Relaxed structures from a DFT study of these cases:
- a 2-atom In cluster on α-cristobalite SiO2(101) with 4.9 single silanols per nm²
- a single In adatom on α-cristobalite SiO2(101) with 4.9 single silanols per nm²
- a 3-atom In cluster on α-cristobalite SiO2(101) with 4.9 single silanols per nm²
- a 4-atom In cluster on α-cristobalite SiO2(101) with 4.9 single silanols per nm²
- a 5-atom In cluster on α-cristobalite SiO2(101) with 4.9 single silanols per nm²
- a 6-atom In cluster on α-cristobalite SiO2(101) with 4.9 single silanols per nm²

They can include metastable forms and reference structures, such as a clean host or a free molecule. Learned potentials proposed many of the starting structures, and made any amorphous part.

A slab (H16In5O64Si32, net moment 1 μB), relaxed in rev-vdW-DF2 with the first 40 atoms held:
117
Lattice="12.8567 0 0 -2.0524 12.6918 0 0 0 26.8" pbc="T T F"
H 7.08 2.814 2
H 3.353 5.987 2
H -0.375 9.16 2
H 8.755 12.333 2
H 1.73 0.184 2.474
H 10.859 3.357 2.474
H 7.132 6.53 2.474
H 3.405 9.703 2.474
O 5.86 1.102 3.332
O 2.133 4.275 3.332
O 11.262 7.448 3.332
O 7.535 10.621 3.332
Si 6.589 2.542 3.355
Si 2.862 5.715 3.355
Si -0.866 8.888 3.355
Si 8.264 12.061 3.355
Si 2.254 0.294 3.843
O 9.267 0.518 3.774
Si 11.383 3.467 3.843
O 5.539 3.691 3.774
Si 7.656 6.64 3.843
O 1.812 6.864 3.774
Si 3.929 9.813 3.843
O 10.941 10.037 3.774
O 0 2.816 3.898
O 9.129 5.989 3.898
O 5.402 9.162 3.898
O 1.675 12.335 3.898
Si 5.232 0.017 4.345
O 2.383 1.84 4.29
Si 1.505 3.19 4.345
O 11.512 5.013 4.29
Si 10.634 6.363 4.345
O 7.785 8.186 4.29
Si 6.907 9.536 4.345
O 4.058 11.359 4.29
O 7.806 2.578 4.414
O 4.078 5.75 4.414
O 0.351 8.923 4.414
O 9.48 12.096 4.414
Si 9.101 1.715 4.871
O 10.418 2.667 4.894
Si 5.378 4.892 4.863
O 6.691 5.846 4.891
Si 1.653 8.06 4.868
O 2.959 9.024 4.89
Si 10.78 11.235 4.878
O -0.766 12.194 4.891
O 5.236 0.651 5.848
O 10.677 6.985 5.847
O 6.984 10.194 5.823
O 1.523 3.801 5.853
O 8.837 1.143 6.371
O 5.143 4.327 6.365
O 1.463 7.458 6.364
O 10.589 10.675 6.398
O 5.529 8.461 7.181
Si 4.588 0.411 7.316
O 0.099 2.136 7.344
Si 0.885 3.566 7.326
O 9.31 5.269 7.317
Si 10.059 6.716 7.323
Si 6.295 9.897 7.252
O 1.715 11.694 7.302
O 8.991 7.904 7.646
O 5.228 11.084 7.557
O 3.587 1.628 7.698
O -0.142 4.776 7.667
Si 9.37 1.28 7.903
Si 5.72 4.519 7.875
Si 1.989 7.67 7.893
O 10.846 0.609 8.011
O 7.175 3.818 7.997
Si 11.061 10.841 7.954
O 3.471 7.04 8.104
O 2.133 9.254 8.241
O -0.315 10.208 8.189
O 5.896 6.083 8.292
O 5.767 0.382 8.442
Si 12.348 1.078 8.419
O 9.523 2.826 8.384
Si 8.695 4.232 8.415
Si 5.017 7.447 8.359
O 7.431 9.921 8.415
Si 1.239 10.595 8.409
O -1.676 12.401 8.41
O 2.055 3.598 8.454
O 11.223 6.781 8.455
Si 3.405 2.784 8.838
Si -0.312 5.9 8.846
Si 8.741 9.028 8.8
Si 5.021 12.161 8.761
O 8.361 0.457 8.893
O 4.685 3.784 8.886
O 0.955 6.925 8.888
O 10.018 10.033 8.906
O 5.208 8.211 9.808
O 12.411 1.844 9.87
O 8.811 4.996 9.855
O 1.476 11.194 9.932
H 4.894 10.354 10.104
O 4.703 11.317 10.144
H 6.104 8.139 10.198
O 8.35 8.305 10.219
H 2.412 11.206 10.227
O 3.229 2.124 10.33
H -0.604 4.256 10.343
O -0.455 5.217 10.311
H 8.73 7.421 10.381
H 12.029 1.387 10.642
H 8.541 4.473 10.65
H 3.979 2.286 10.966
In 2.348 0.052 11.826
In 6.431 3.125 12.018
In 8.964 1.701 12.126
In 5.329 0.575 12.809
In 5.781 11.762 12.925

A slab (H16In5O64Si32, net moment 1 μB), relaxed in PBEsol with the first 40 atoms held:
117
Lattice="12.8567 0 0 -2.0524 12.6918 0 0 0 26.8" pbc="T T F"
H 7.08 2.814 2
H 3.353 5.987 2
H -0.375 9.16 2
H 8.755 12.333 2
H 1.73 0.184 2.474
H 10.859 3.357 2.474
H 7.132 6.53 2.474
H 3.405 9.703 2.474
O 5.86 1.102 3.332
O 2.133 4.275 3.332
O 11.262 7.448 3.332
O 7.535 10.621 3.332
Si 6.589 2.542 3.355
Si 2.862 5.715 3.355
Si -0.866 8.888 3.355
Si 8.264 12.061 3.355
Si 2.254 0.294 3.843
O 9.267 0.518 3.774
Si 11.383 3.467 3.843
O 5.539 3.691 3.774
Si 7.656 6.64 3.843
O 1.812 6.864 3.774
Si 3.929 9.813 3.843
O 10.941 10.037 3.774
O 0 2.816 3.898
O 9.129 5.989 3.898
O 5.402 9.162 3.898
O 1.675 12.335 3.898
Si 5.232 0.017 4.345
O 2.383 1.84 4.29
Si 1.505 3.19 4.345
O 11.512 5.013 4.29
Si 10.634 6.363 4.345
O 7.785 8.186 4.29
Si 6.907 9.536 4.345
O 4.058 11.359 4.29
O 7.806 2.578 4.414
O 4.078 5.75 4.414
O 0.351 8.923 4.414
O 9.48 12.096 4.414
Si 9.11 1.719 4.864
O 10.413 2.68 4.88
Si 5.375 4.888 4.864
O 6.686 5.842 4.883
Si 1.655 8.066 4.865
O 2.962 9.021 4.882
Si 10.78 11.24 4.862
O -0.765 12.19 4.881
O 5.287 0.643 5.836
O 1.576 3.848 5.82
O 6.904 10.15 5.85
O 10.646 6.959 5.861
O 8.945 1.148 6.372
O 5.13 4.3 6.357
O 1.46 7.526 6.388
O 10.556 10.696 6.373
O 0.141 2.124 7.188
Si 4.656 0.375 7.298
Si 0.912 3.551 7.256
Si 10.02 6.747 7.343
Si 6.3 9.914 7.337
O 1.832 11.637 7.28
O 9.162 5.37 7.364
O 5.546 8.474 7.371
O 3.595 1.563 7.613
O -0.141 4.74 7.587
O 9.072 8.001 7.71
O 5.27 11.112 7.707
Si 9.442 1.363 7.908
Si 5.652 4.455 7.889
Si 1.969 7.697 7.923
Si -1.753 10.891 7.891
O 7.12 3.783 8.03
O -0.29 10.21 8.032
O 3.435 7.054 8.138
O 10.928 0.761 8.151
O 9.548 2.93 8.313
O 5.807 6.011 8.304
O -1.584 12.449 8.314
O 5.808 0.421 8.434
Si 12.478 1.138 8.382
O 2.06 3.58 8.401
Si 8.623 4.259 8.417
O 2.061 9.24 8.412
O 7.493 9.964 8.432
Si 1.229 10.638 8.409
O 11.21 6.703 8.457
Si 4.986 7.402 8.462
Si 3.358 2.672 8.777
Si -0.316 5.839 8.762
Si 5.091 12.269 8.847
O 8.419 0.576 8.878
O 4.636 3.667 8.889
O 0.943 6.861 8.881
Si 8.817 9.134 8.853
O 10.094 10.142 8.913
O -0.137 1.908 9.815
O 1.382 11.445 9.827
O 8.741 4.941 9.891
O 5.092 7.974 9.981
H 0.792 1.863 10.136
H 3.251 0.983 10.244
O 2.952 1.914 10.172
H -0.476 4.077 10.16
O -0.424 5.058 10.209
H 5.984 8.151 10.335
O 8.477 8.507 10.313
O 4.964 11.682 10.352
H 1.153 10.913 10.64
H 4.155 11.192 10.581
H 8.531 4.403 10.668
H 9.211 8.101 10.825
In -0.83 8.982 11.579
In 2.066 5.742 11.696
In 1.897 9.028 12.477
In 11.588 6.314 12.574
In 1.141 6.854 14.191

A slab (H16In5O64Si32, net moment 1 μB), relaxed in rev-vdW-DF2 with the first 40 atoms held:
117
Lattice="12.8567 0 0 -2.0524 12.6918 0 0 0 26.8" pbc="T T F"
H 7.08 2.814 2
H 3.353 5.987 2
H -0.375 9.16 2
H 8.755 12.333 2
H 1.73 0.184 2.474
H 10.859 3.357 2.474
H 7.132 6.53 2.474
H 3.405 9.703 2.474
O 5.86 1.102 3.332
O 2.133 4.275 3.332
O 11.262 7.448 3.332
O 7.535 10.621 3.332
Si 6.589 2.542 3.355
Si 2.862 5.715 3.355
Si -0.866 8.888 3.355
Si 8.264 12.061 3.355
Si 2.254 0.294 3.843
O 9.267 0.518 3.774
Si 11.383 3.467 3.843
O 5.539 3.691 3.774
Si 7.656 6.64 3.843
O 1.812 6.864 3.774
Si 3.929 9.813 3.843
O 10.941 10.037 3.774
O 0 2.816 3.898
O 9.129 5.989 3.898
O 5.402 9.162 3.898
O 1.675 12.335 3.898
Si 5.232 0.017 4.345
O 2.383 1.84 4.29
Si 1.505 3.19 4.345
O 11.512 5.013 4.29
Si 10.634 6.363 4.345
O 7.785 8.186 4.29
Si 6.907 9.536 4.345
O 4.058 11.359 4.29
O 7.806 2.578 4.414
O 4.078 5.75 4.414
O 0.351 8.923 4.414
O 9.48 12.096 4.414
Si 9.107 1.716 4.869
O 10.415 2.678 4.89
Si 5.374 4.886 4.87
O 6.688 5.843 4.892
Si 1.652 8.063 4.87
O 2.963 9.02 4.893
Si 10.779 11.236 4.869
O -0.764 12.191 4.891
O 5.285 0.659 5.835
O 1.57 3.847 5.826
O 6.905 10.163 5.848
O 10.651 6.978 5.856
O 8.917 1.13 6.372
O 5.131 4.285 6.36
O 1.442 7.497 6.382
O 10.554 10.669 6.375
O 0.151 2.11 7.212
Si 4.646 0.38 7.295
Si 0.908 3.549 7.268
O 9.201 5.338 7.339
Si 10.018 6.746 7.335
Si 6.292 9.917 7.332
O 1.836 11.628 7.258
O 5.553 8.464 7.357
O 3.574 1.559 7.625
O -0.156 4.734 7.596
O 9.029 7.973 7.706
O 5.244 11.104 7.703
Si 9.445 1.324 7.903
Si 5.677 4.438 7.888
Si 1.979 7.665 7.911
Si -1.74 10.849 7.894
O 7.147 3.758 8.017
O -0.272 10.167 8.023
O 10.929 0.693 8.097
O 3.446 7.002 8.095
O 9.58 2.894 8.311
O 5.842 6 8.301
O -1.567 12.413 8.313
O 5.799 0.429 8.437
Si 12.472 1.092 8.376
O 2.059 3.588 8.418
Si 8.657 4.231 8.399
Si 4.991 7.379 8.44
O 2.103 9.217 8.379
O 7.489 9.977 8.43
Si 1.253 10.608 8.384
O 11.209 6.727 8.455
Si 3.36 2.677 8.792
Si -0.325 5.843 8.772
O 8.419 0.553 8.889
O 4.655 3.658 8.892
O 0.951 6.851 8.889
Si 8.799 9.118 8.851
O 10.105 10.093 8.913
Si 5.074 12.26 8.852
O -0.214 1.841 9.834
O 1.417 11.409 9.808
O 8.778 4.93 9.873
O 5.049 7.959 9.966
H 0.687 1.799 10.214
O 2.98 1.936 10.206
H -0.583 4.1 10.179
O -0.443 5.069 10.221
H 3.311 1.023 10.313
H 5.926 8.145 10.35
O 8.439 8.488 10.311
O 4.939 11.658 10.355
H 1.194 10.892 10.625
H 4.129 11.167 10.577
H 8.56 4.406 10.658
H 9.142 8.038 10.818
In 2.353 5.668 11.652
In -0.707 8.946 11.677
In 2.108 8.979 12.503
In 11.716 6.235 12.723
In 1.399 6.741 14.237

A slab (H16In6O64Si32), relaxed in r2SCAN+rVV10 with the first 40 atoms held:
118
Lattice="12.8567 0 0 -2.0524 12.6918 0 0 0 26.8" pbc="T T F"
H 7.08 2.814 2
H 3.353 5.987 2
H -0.375 9.16 2
H 8.755 12.333 2
H 1.73 0.184 2.474
H 10.859 3.357 2.474
H 7.132 6.53 2.474
H 3.405 9.703 2.474
O 5.86 1.102 3.332
O 2.133 4.275 3.332
O 11.262 7.448 3.332
O 7.535 10.621 3.332
Si 6.589 2.542 3.355
Si 2.862 5.715 3.355
Si -0.866 8.888 3.355
Si 8.264 12.061 3.355
Si 2.254 0.294 3.843
O 9.267 0.518 3.774
Si 11.383 3.467 3.843
O 5.539 3.691 3.774
Si 7.656 6.64 3.843
O 1.812 6.864 3.774
Si 3.929 9.813 3.843
O 10.941 10.037 3.774
O 0 2.816 3.898
O 9.129 5.989 3.898
O 5.402 9.162 3.898
O 1.675 12.335 3.898
Si 5.232 0.017 4.345
O 2.383 1.84 4.29
Si 1.505 3.19 4.345
O 11.512 5.013 4.29
Si 10.634 6.363 4.345
O 7.785 8.186 4.29
Si 6.907 9.536 4.345
O 4.058 11.359 4.29
O 7.806 2.578 4.414
O 4.078 5.75 4.414
O 0.351 8.923 4.414
O 9.48 12.096 4.414
Si 5.374 4.896 4.845
Si 1.646 8.064 4.849
Si 9.106 1.722 4.856
O 10.411 2.672 4.865
O 6.683 5.844 4.866
O 2.954 9.015 4.867
Si 10.778 11.236 4.856
O -0.773 12.188 4.867
O 5.239 0.625 5.844
O 1.548 3.813 5.832
O 10.724 7.007 5.818
O 6.939 10.147 5.842
O 5.135 4.345 6.34
O 1.415 7.476 6.333
O 8.912 1.18 6.367
O 10.561 10.667 6.353
O 9.321 5.248 7.139
O 0.197 2.041 7.221
Si 10.076 6.676 7.249
Si 4.636 0.343 7.316
Si 0.931 3.483 7.281
O 5.507 8.46 7.262
Si 6.319 9.861 7.302
O 1.839 11.597 7.312
O 9.018 7.846 7.592
O 3.609 1.522 7.715
O -0.139 4.637 7.658
O 5.307 11.054 7.693
Si 5.697 4.5 7.846
Si 9.432 1.357 7.893
O 7.173 3.857 7.92
Si 1.954 7.616 7.85
Si 11.093 10.793 7.88
O 3.428 6.969 7.966
O -0.289 10.157 8.006
O 10.91 0.74 8.058
Si 8.685 4.287 8.281
O 5.821 6.046 8.318
Si 4.937 7.395 8.344
O 2.093 9.164 8.294
O -1.662 12.338 8.343
O 5.832 0.359 8.406
Si 12.458 1.053 8.366
O 9.524 2.907 8.35
O 2.091 3.512 8.402
O 11.222 6.668 8.391
O 7.492 9.815 8.416
Si 1.233 10.537 8.385
Si 8.822 8.958 8.749
O 8.423 0.534 8.849
Si 3.43 2.7 8.817
O 4.702 3.697 8.824
Si -0.318 5.801 8.765
O 0.947 6.802 8.819
O 10.078 9.967 8.836
Si 5.11 12.22 8.798
O 8.792 5.19 9.635
O -0.242 1.795 9.812
O 5.063 8.034 9.846
O 1.256 11.143 9.884
H 8.607 7.174 10.028
H 4.762 8.944 9.969
H -0.578 4.15 10.249
O -0.536 5.116 10.233
O 8.626 8.141 10.161
H 2.079 11.48 10.248
O 4.89 11.451 10.217
H 0.577 1.643 10.297
O 3.2 2.089 10.298
H 8.421 4.818 10.472
H 3.88 2.278 10.961
H 5.068 11.957 11.021
In 7.038 2.312 11.956
In 5.678 4.791 12.138
In 10.908 6.629 12.08
In 6.742 8.243 12.15
In 9.619 3.248 12.687
In 8.145 5.569 13.141

A slab (H16In6O64Si32), relaxed in r2SCAN+rVV10 with the first 40 atoms held:
118
Lattice="12.8567 0 0 -2.0524 12.6918 0 0 0 26.8" pbc="T T F"
H 7.08 2.814 2
H 3.353 5.987 2
H -0.375 9.16 2
H 8.755 12.333 2
H 1.73 0.184 2.474
H 10.859 3.357 2.474
H 7.132 6.53 2.474
H 3.405 9.703 2.474
O 5.86 1.102 3.332
O 2.133 4.275 3.332
O 11.262 7.448 3.332
O 7.535 10.621 3.332
Si 6.589 2.542 3.355
Si 2.862 5.715 3.355
Si -0.866 8.888 3.355
Si 8.264 12.061 3.355
Si 2.254 0.294 3.843
O 9.267 0.518 3.774
Si 11.383 3.467 3.843
O 5.539 3.691 3.774
Si 7.656 6.64 3.843
O 1.812 6.864 3.774
Si 3.929 9.813 3.843
O 10.941 10.037 3.774
O 0 2.816 3.898
O 9.129 5.989 3.898
O 5.402 9.162 3.898
O 1.675 12.335 3.898
Si 5.232 0.017 4.345
O 2.383 1.84 4.29
Si 1.505 3.19 4.345
O 11.512 5.013 4.29
Si 10.634 6.363 4.345
O 7.785 8.186 4.29
Si 6.907 9.536 4.345
O 4.058 11.359 4.29
O 7.806 2.578 4.414
O 4.078 5.75 4.414
O 0.351 8.923 4.414
O 9.48 12.096 4.414
Si 5.372 4.894 4.848
Si 1.648 8.063 4.849
Si 9.106 1.721 4.859
O 10.409 2.676 4.866
O 6.683 5.84 4.868
O 2.953 9.017 4.865
Si 10.78 11.238 4.853
O -0.773 12.193 4.865
O 5.242 0.647 5.834
O 1.534 3.843 5.816
O 10.694 6.984 5.831
O 6.953 10.15 5.837
O 5.127 4.335 6.344
O 1.428 7.465 6.33
O 8.92 1.193 6.379
O 10.589 10.668 6.353
O 0.127 2.132 7.219
Si 4.621 0.386 7.302
Si 0.885 3.564 7.26
O 9.243 5.323 7.264
Si 10.058 6.729 7.283
O 5.509 8.477 7.261
Si 6.31 9.883 7.291
O 1.812 11.65 7.295
O -0.154 4.74 7.627
O 9.027 7.931 7.598
O 5.294 11.089 7.628
O 3.601 1.58 7.681
Si 1.959 7.644 7.848
Si 9.411 1.361 7.917
Si 5.663 4.511 7.855
Si -1.749 10.861 7.877
O 7.133 3.858 7.978
O 3.43 6.992 7.997
O 10.896 0.773 8.117
O -0.284 10.222 8.071
O 2.105 9.206 8.229
Si 8.641 4.288 8.349
O 5.809 6.057 8.308
O -1.639 12.421 8.277
O 5.817 0.411 8.395
Si 12.45 1.115 8.369
O 9.482 2.917 8.383
O 2.06 3.583 8.367
O 11.2 6.723 8.421
Si 4.943 7.428 8.36
O 7.475 9.878 8.418
Si 1.26 10.575 8.385
Si 8.825 9.048 8.748
Si 3.368 2.739 8.789
Si -0.329 5.863 8.79
O 0.933 6.874 8.827
O 10.062 10.082 8.839
Si 5.068 12.219 8.766
O 8.398 0.516 8.85
O 4.665 3.715 8.855
O -0.199 1.823 9.823
O 8.717 4.989 9.835
O 5.091 8.178 9.795
H 8.661 5.956 9.907
O 1.393 11.171 9.883
O 8.68 8.165 10.111
H 0.676 1.738 10.225
O 3.004 2.126 10.244
O -0.527 5.16 10.233
H 2.278 11.292 10.244
O 4.737 11.501 10.19
H -0.465 4.2 10.271
H 5.021 10.584 10.293
H 5.193 7.609 10.579
H 3.682 2.036 10.927
H 8.611 8.591 10.968
In 6.632 2.144 11.64
In 4.709 4.986 11.875
In 8.964 3.786 12.094
In 6.993 6.35 12.867
In 5.193 3.058 13.953
In 7.662 4.349 14.773

A slab (H16In6O64Si32), relaxed in r2SCAN+rVV10 with the first 40 atoms held:
118
Lattice="12.8567 0 0 -2.0524 12.6918 0 0 0 26.8" pbc="T T F"
H 7.08 2.814 2
H 3.353 5.987 2
H -0.375 9.16 2
H 8.755 12.333 2
H 1.73 0.184 2.474
H 10.859 3.357 2.474
H 7.132 6.53 2.474
H 3.405 9.703 2.474
O 5.86 1.102 3.332
O 2.133 4.275 3.332
O 11.262 7.448 3.332
O 7.535 10.621 3.332
Si 6.589 2.542 3.355
Si 2.862 5.715 3.355
Si -0.866 8.888 3.355
Si 8.264 12.061 3.355
Si 2.254 0.294 3.843
O 9.267 0.518 3.774
Si 11.383 3.467 3.843
O 5.539 3.691 3.774
Si 7.656 6.64 3.843
O 1.812 6.864 3.774
Si 3.929 9.813 3.843
O 10.941 10.037 3.774
O 0 2.816 3.898
O 9.129 5.989 3.898
O 5.402 9.162 3.898
O 1.675 12.335 3.898
Si 5.232 0.017 4.345
O 2.383 1.84 4.29
Si 1.505 3.19 4.345
O 11.512 5.013 4.29
Si 10.634 6.363 4.345
O 7.785 8.186 4.29
Si 6.907 9.536 4.345
O 4.058 11.359 4.29
O 7.806 2.578 4.414
O 4.078 5.75 4.414
O 0.351 8.923 4.414
O 9.48 12.096 4.414
Si 5.379 4.892 4.849
Si 1.652 8.065 4.845
Si 9.103 1.718 4.854
O 10.408 2.671 4.867
O 6.68 5.849 4.865
O 2.951 9.025 4.865
Si 10.781 11.237 4.854
O -0.774 12.195 4.865
O 5.242 0.666 5.823
O 1.494 3.814 5.839
O 10.67 7.005 5.823
O 6.934 10.192 5.819
O 8.885 1.145 6.349
O 5.189 4.313 6.345
O 1.48 7.459 6.331
O 10.607 10.647 6.348
O 9.266 5.312 7.247
O 5.476 8.527 7.215
Si 4.587 0.462 7.279
O 0.094 2.175 7.344
Si 0.868 3.595 7.312
Si 10.022 6.745 7.273
Si 6.266 9.939 7.261
O 1.719 11.752 7.28
O 3.605 1.689 7.63
O 8.974 7.93 7.605
O 5.248 11.141 7.613
O -0.139 4.809 7.674
Si 1.987 7.713 7.845
Si 9.403 1.321 7.876
Si 5.717 4.543 7.859
Si 11.078 10.856 7.885
O 10.866 0.671 8.045
O 7.18 3.904 8.071
O 3.446 7.083 8.115
O -0.303 10.237 8.138
O 5.854 6.112 8.208
O 2.118 9.294 8.15
O 9.547 2.881 8.275
Si 1.243 10.633 8.347
O -1.654 12.418 8.258
O 5.766 0.46 8.386
Si 12.385 1.083 8.407
O 2.055 3.636 8.411
Si 8.724 4.265 8.364
O 11.183 6.792 8.398
Si 4.994 7.47 8.351
O 7.428 9.935 8.387
Si 8.747 9.066 8.738
O 8.36 0.55 8.847
Si 3.394 2.818 8.779
O 4.676 3.801 8.848
Si -0.331 5.967 8.791
O 0.921 6.998 8.827
O 10.02 10.06 8.816
Si 5.019 12.271 8.753
O 8.904 4.951 9.833
O 5.213 8.133 9.82
O 12.426 1.659 9.916
O 1.492 11.202 9.864
H 2.42 11.245 10.149
O 3.092 2.156 10.231
O -0.533 5.267 10.238
H 6.109 8.096 10.181
O 8.409 8.353 10.166
O 4.612 11.58 10.17
H 0.404 1.958 10.289
H 9.719 4.742 10.304
H 8.773 7.472 10.316
H 5.021 10.75 10.438
H 3.822 1.816 10.752
H -0.29 5.786 11.019
In -1.157 8.84 11.624
In 2.127 7.95 11.928
In -0.144 11.496 11.998
In 2.675 10.415 13.231
In 0.006 7.691 13.948
In 0.332 10.439 14.832

A slab (H16In6O64Si32), relaxed in r2SCAN+rVV10 with the first 40 atoms held:
118
Lattice="12.8567 0 0 -2.0524 12.6918 0 0 0 26.8" pbc="T T F"
H 7.08 2.814 2
H 3.353 5.987 2
H -0.375 9.16 2
H 8.755 12.333 2
H 1.73 0.184 2.474
H 10.859 3.357 2.474
H 7.132 6.53 2.474
H 3.405 9.703 2.474
O 5.86 1.102 3.332
O 2.133 4.275 3.332
O 11.262 7.448 3.332
O 7.535 10.621 3.332
Si 6.589 2.542 3.355
Si 2.862 5.715 3.355
Si -0.866 8.888 3.355
Si 8.264 12.061 3.355
Si 2.254 0.294 3.843
O 9.267 0.518 3.774
Si 11.383 3.467 3.843
O 5.539 3.691 3.774
Si 7.656 6.64 3.843
O 1.812 6.864 3.774
Si 3.929 9.813 3.843
O 10.941 10.037 3.774
O 0 2.816 3.898
O 9.129 5.989 3.898
O 5.402 9.162 3.898
O 1.675 12.335 3.898
Si 5.232 0.017 4.345
O 2.383 1.84 4.29
Si 1.505 3.19 4.345
O 11.512 5.013 4.29
Si 10.634 6.363 4.345
O 7.785 8.186 4.29
Si 6.907 9.536 4.345
O 4.058 11.359 4.29
O 7.806 2.578 4.414
O 4.078 5.75 4.414
O 0.351 8.923 4.414
O 9.48 12.096 4.414
Si 9.102 1.717 4.849
Si 10.775 11.24 4.843
O 10.407 2.671 4.864
Si 5.378 4.892 4.854
O 6.681 5.846 4.864
Si 1.65 8.068 4.86
O 2.955 9.018 4.863
O -0.773 12.189 4.866
O 5.313 0.658 5.819
O 1.535 3.79 5.845
O 10.641 6.989 5.835
O 6.934 10.175 5.824
O 8.889 1.118 6.332
O 10.528 10.671 6.331
O 5.185 4.33 6.358
O 1.459 7.54 6.378
Si 4.645 0.365 7.249
O 5.532 8.45 7.218
O 1.815 11.639 7.164
O 0.065 2.161 7.304
Si 0.901 3.546 7.306
O 9.266 5.301 7.297
Si 10.018 6.733 7.302
Si 6.292 9.879 7.268
O 3.608 1.564 7.56
O 5.243 11.052 7.638
O -0.074 4.782 7.656
O 8.994 7.924 7.676
Si 11.075 10.851 7.837
Si 9.41 1.296 7.853
Si 5.697 4.503 7.886
Si 1.949 7.731 7.914
O -0.311 10.2 7.942
O 10.875 0.642 8.025
O 7.168 3.881 8.076
O 3.425 7.116 8.112
O 9.546 2.855 8.239
O 5.783 6.057 8.317
Si 1.195 10.661 8.298
O -1.64 12.403 8.268
O 5.785 0.366 8.395
Si 12.394 1.068 8.378
O 2.077 3.511 8.421
Si 8.712 4.232 8.391
O 11.207 6.765 8.399
Si 4.976 7.452 8.376
O 2.045 9.287 8.358
O 7.452 9.9 8.389
Si 3.422 2.669 8.724
O 8.372 0.518 8.822
O 4.662 3.692 8.834
Si -0.336 5.91 8.786
Si 8.786 9.082 8.792
O 10.065 10.073 8.828
Si 5.06 12.206 8.758
O 0.924 6.924 8.872
O 1.286 11.567 9.651
O 12.562 1.757 9.84
O 5.165 8.187 9.82
O 8.845 4.827 9.888
H 3.17 0.883 10.019
O 3.29 1.845 10.137
H 9.731 4.954 10.245
O -0.669 5.212 10.216
H 4.806 10.533 10.223
O 4.857 11.499 10.223
H 6.023 8.088 10.251
O 8.484 8.472 10.262
H -0.28 4.35 10.398
H 0.933 11.213 10.495
H -0.117 1.193 10.606
H 9.213 8.396 10.89
In -0.143 8.555 12.049
In 10.852 10.746 12.075
In 3.701 12.436 12.462
In 3.855 2.083 12.602
In 1.64 10.514 13.102
In -0.235 12.666 13.086

A slab (H16In6O64Si32), relaxed in r2SCAN+rVV10 with the first 40 atoms held:
118
Lattice="12.8567 0 0 -2.0524 12.6918 0 0 0 26.8" pbc="T T F"
H 7.08 2.814 2
H 3.353 5.987 2
H -0.375 9.16 2
H 8.755 12.333 2
H 1.73 0.184 2.474
H 10.859 3.357 2.474
H 7.132 6.53 2.474
H 3.405 9.703 2.474
O 5.86 1.102 3.332
O 2.133 4.275 3.332
O 11.262 7.448 3.332
O 7.535 10.621 3.332
Si 6.589 2.542 3.355
Si 2.862 5.715 3.355
Si -0.866 8.888 3.355
Si 8.264 12.061 3.355
Si 2.254 0.294 3.843
O 9.267 0.518 3.774
Si 11.383 3.467 3.843
O 5.539 3.691 3.774
Si 7.656 6.64 3.843
O 1.812 6.864 3.774
Si 3.929 9.813 3.843
O 10.941 10.037 3.774
O 0 2.816 3.898
O 9.129 5.989 3.898
O 5.402 9.162 3.898
O 1.675 12.335 3.898
Si 5.232 0.017 4.345
O 2.383 1.84 4.29
Si 1.505 3.19 4.345
O 11.512 5.013 4.29
Si 10.634 6.363 4.345
O 7.785 8.186 4.29
Si 6.907 9.536 4.345
O 4.058 11.359 4.29
O 7.806 2.578 4.414
O 4.078 5.75 4.414
O 0.351 8.923 4.414
O 9.48 12.096 4.414
Si 5.377 4.893 4.847
Si 9.102 1.717 4.851
O 10.407 2.671 4.865
O 6.679 5.847 4.867
Si 1.65 8.068 4.85
O 2.956 9.018 4.864
Si 10.781 11.239 4.851
O -0.774 12.195 4.862
O 5.3 0.673 5.812
O 1.524 3.808 5.841
O 10.632 6.996 5.83
O 6.93 10.161 5.832
O 8.878 1.125 6.335
O 5.172 4.31 6.342
O 10.605 10.663 6.348
O 1.452 7.512 6.353
Si 4.633 0.388 7.241
O 1.819 11.654 7.181
O 0.055 2.186 7.293
Si 0.876 3.577 7.301
O 9.217 5.345 7.299
Si 10 6.765 7.297
O 5.531 8.506 7.312
Si 6.311 9.927 7.3
O 3.584 1.576 7.559
O 5.28 11.124 7.638
O -0.08 4.817 7.671
O 8.994 7.975 7.659
Si 9.401 1.319 7.856
Si 5.68 4.494 7.863
Si 1.969 7.711 7.874
Si -1.742 10.888 7.87
O 10.861 0.661 8.023
O 7.148 3.868 8.079
O 3.431 7.052 8.059
O -0.262 10.276 8.081
O 9.543 2.887 8.214
O -1.625 12.456 8.235
O 5.785 6.046 8.291
O 2.119 9.271 8.276
Si 1.279 10.648 8.338
O 5.771 0.422 8.386
Si 12.374 1.095 8.372
O 2.051 3.517 8.423
Si 8.693 4.248 8.372
O 11.187 6.771 8.388
Si 4.966 7.439 8.385
O 7.483 9.962 8.407
Si 3.388 2.669 8.731
O 8.363 0.566 8.842
O 4.637 3.699 8.828
Si -0.341 5.956 8.8
Si 8.816 9.122 8.802
O 10.09 10.112 8.838
Si 5.041 12.262 8.768
O 0.929 6.962 8.854
O 5.198 8.131 9.843
O 1.478 11.399 9.778
O 12.4 1.693 9.874
O 8.8 4.839 9.883
H 3.22 0.907 10.092
O 3.222 1.875 10.153
O -0.68 5.322 10.248
H 2.365 11.338 10.16
O 4.67 11.576 10.196
H 0.365 2.007 10.264
H 9.68 4.994 10.25
O 8.679 8.498 10.285
H 7.882 7.997 10.48
H 5.173 10.801 10.466
H 4.943 7.606 10.62
H 0.039 4.924 10.764
In 6.183 4.33 11.533
In 2.941 5.645 11.466
In 4.907 1.99 12.61
In 1.9 3.36 12.772
In 4.853 5.934 13.579
In 3.824 3.558 14.878
